Relaxed structures from a DFT study of NCCN adsorbed on Mo(110)

They can include metastable forms and reference structures, such as a clean host or a free molecule. Learned potentials proposed many of the starting structures, and made any amorphous part.

A slab (C2Mo64N2), relaxed in rev-vdW-DF2 with the first 32 atoms held:
68
Lattice="10.9074 0 0 -3.6358 10.2836 0 0 0 22.5" pbc="T T F"
Mo 0 0 6
Mo 2.727 0 6
Mo 5.454 0 6
Mo 8.181 0 6
Mo -0.909 2.571 6
Mo 1.818 2.571 6
Mo 4.545 2.571 6
Mo 7.272 2.571 6
Mo -1.818 5.142 6
Mo 0.909 5.142 6
Mo 3.636 5.142 6
Mo 6.363 5.142 6
Mo -2.727 7.713 6
Mo 0 7.713 6
Mo 2.727 7.713 6
Mo 5.454 7.713 6
Mo 0.909 1.285 8.226
Mo 3.636 1.285 8.226
Mo 6.363 1.285 8.226
Mo 9.089 1.285 8.226
Mo 0 3.856 8.226
Mo 2.727 3.856 8.226
Mo 5.454 3.856 8.226
Mo 8.181 3.856 8.226
Mo -0.909 6.427 8.226
Mo 1.818 6.427 8.226
Mo 4.545 6.427 8.226
Mo 7.272 6.427 8.226
Mo -1.818 8.998 8.226
Mo 0.909 8.998 8.226
Mo 3.636 8.998 8.226
Mo 6.363 8.998 8.226
Mo 2.738 0.019 10.449
Mo 7.261 2.552 10.449
Mo 3.627 5.14 10.445
Mo 6.347 5.111 10.434
Mo 0.015 7.743 10.434
Mo 2.735 7.714 10.445
Mo 5.465 0.006 10.464
Mo 1.81 2.572 10.46
Mo 4.534 2.565 10.464
Mo 9.986 2.58 10.487
Mo 0.905 5.144 10.466
Mo 9.075 5.141 10.494
Mo -2.713 7.714 10.494
Mo 5.458 7.71 10.466
Mo -3.624 10.274 10.487
Mo 4.553 10.282 10.46
Mo 0.895 1.294 12.612
Mo 3.607 1.267 12.585
Mo 6.391 1.304 12.585
Mo 9.103 1.277 12.612
Mo 2.698 3.861 12.609
Mo 5.444 3.853 12.567
Mo 1.871 6.43 12.601
Mo 4.491 6.424 12.601
Mo 7.124 6.36 12.635
Mo -0.762 6.494 12.635
Mo 0.918 9.002 12.567
Mo 3.665 8.994 12.609
Mo 0.061 3.83 12.701
Mo 8.177 3.841 12.684
Mo -1.814 9.013 12.684
Mo 6.302 9.025 12.701
N -1.294 4.818 13.966
N 7.657 8.037 13.966
C 8.603 5.697 14.131
C -2.241 7.157 14.131

A slab (C2Mo64N2), relaxed in rev-vdW-DF2 with the first 32 atoms held:
68
Lattice="10.9074 0 0 -3.6358 10.2836 0 0 0 22.5" pbc="T T F"
Mo 0 0 6
Mo 2.727 0 6
Mo 5.454 0 6
Mo 8.181 0 6
Mo -0.909 2.571 6
Mo 1.818 2.571 6
Mo 4.545 2.571 6
Mo 7.272 2.571 6
Mo -1.818 5.142 6
Mo 0.909 5.142 6
Mo 3.636 5.142 6
Mo 6.363 5.142 6
Mo -2.727 7.713 6
Mo 0 7.713 6
Mo 2.727 7.713 6
Mo 5.454 7.713 6
Mo 0.909 1.285 8.226
Mo 3.636 1.285 8.226
Mo 6.363 1.285 8.226
Mo 9.089 1.285 8.226
Mo 0 3.856 8.226
Mo 2.727 3.856 8.226
Mo 5.454 3.856 8.226
Mo 8.181 3.856 8.226
Mo -0.909 6.427 8.226
Mo 1.818 6.427 8.226
Mo 4.545 6.427 8.226
Mo 7.272 6.427 8.226
Mo -1.818 8.998 8.226
Mo 0.909 8.998 8.226
Mo 3.636 8.998 8.226
Mo 6.363 8.998 8.226
Mo 1.764 2.52 10.385
Mo 3.666 5.209 10.386
Mo 5.466 7.747 10.441
Mo 7.243 10.26 10.441
Mo 5.447 -0.001 10.471
Mo 8.174 0.005 10.473
Mo 4.56 2.559 10.48
Mo 7.27 2.578 10.471
Mo 9.989 2.561 10.485
Mo -1.808 5.131 10.473
Mo 0.904 5.146 10.471
Mo 6.366 5.152 10.491
Mo -2.723 7.71 10.468
Mo 0.014 7.708 10.473
Mo 2.733 7.725 10.486
Mo -0.918 10.278 10.489
Mo 2.759 3.835 12.351
Mo 6.31 1.323 12.627
Mo 9.121 1.303 12.606
Mo 8.172 3.86 12.638
Mo -0.86 6.392 12.613
Mo 7.256 6.425 12.597
Mo -1.824 9.014 12.595
Mo 0.902 9.005 12.637
Mo 3.63 8.96 12.606
Mo 6.354 9.005 12.598
Mo 0.924 1.303 12.668
Mo 3.693 1.266 12.72
Mo 5.491 3.81 12.722
Mo -0.012 3.915 12.748
Mo 1.758 6.419 12.748
Mo 4.533 6.407 12.668
N 2.287 2.365 13.885
N 3.985 4.769 13.886
C 1.725 3.631 14.169
C 2.604 4.875 14.171
